Relaxed structures from a DFT study of the gas-phase protolysis Rh(Me-amd)(CO)2 + HCOOH → Rh(HCOO)(CO)2 + HMe-amd; HMe-amd: N,N'-dimethylacetamidine, Me-amd: N,N'-dimethylacetamidinate

They can include metastable forms and fragments. Learned potentials proposed many of the starting structures.

The products' complex (7 C, 11 H, 2 N, 4 O and 1 Rh atoms, singlet), relaxed in ωB97X-D3(BJ):
25
pbc="F F F"
Rh 0.315 -1.089 -1.737
C 2.334 -0.416 0.399
H 2.876 -0.442 -0.556
H 2.71 0.448 0.969
H 2.58 -1.34 0.952
N 0.908 -0.32 0.117
C 0.078 0.121 1.016
C 0.512 0.459 2.419
H 1.322 -0.2 2.754
H -0.322 0.373 3.125
H 0.878 1.498 2.454
N -1.215 0.292 0.685
C -2.214 0.906 1.541
H -2.452 0.274 2.412
H -1.916 1.907 1.896
H -3.131 1.02 0.948
C -0.183 -1.725 -3.429
O -0.489 -2.084 -4.465
C 0.076 -2.736 -0.939
O -0.076 -3.735 -0.405
O 0.646 0.781 -2.565
C -0.323 1.611 -2.452
H -0.128 2.593 -2.94
O -1.399 1.423 -1.878
H -1.388 0.383 -0.321

The reactants' complex (7 C, 11 H, 2 N, 4 O and 1 Rh atoms, singlet), relaxed in ωB97X-D3(BJ):
25
pbc="F F F"
Rh -0.41 -1.058 -1.626
C 1.836 -1.072 0.722
H 2.66 -1.277 0.025
H 2.219 -0.4 1.509
H 1.541 -2.029 1.188
N 0.75 -0.443 -0.013
C -0.385 -0.079 0.63
C -0.493 -0.001 2.121
H -0.249 -0.977 2.567
H -1.496 0.298 2.446
H 0.243 0.736 2.48
N -1.341 0.166 -0.241
C -2.704 0.483 0.132
H -3.213 -0.36 0.632
H -2.742 1.361 0.797
H -3.271 0.73 -0.776
C -1.774 -1.367 -2.868
O -2.631 -1.539 -3.601
C 0.797 -2.133 -2.567
O 1.558 -2.788 -3.11
O 1.589 2.434 1.237
C 1.927 2.699 0.105
H 2.382 3.671 -0.178
O 1.816 1.906 -0.947
H 1.39 1.037 -0.663
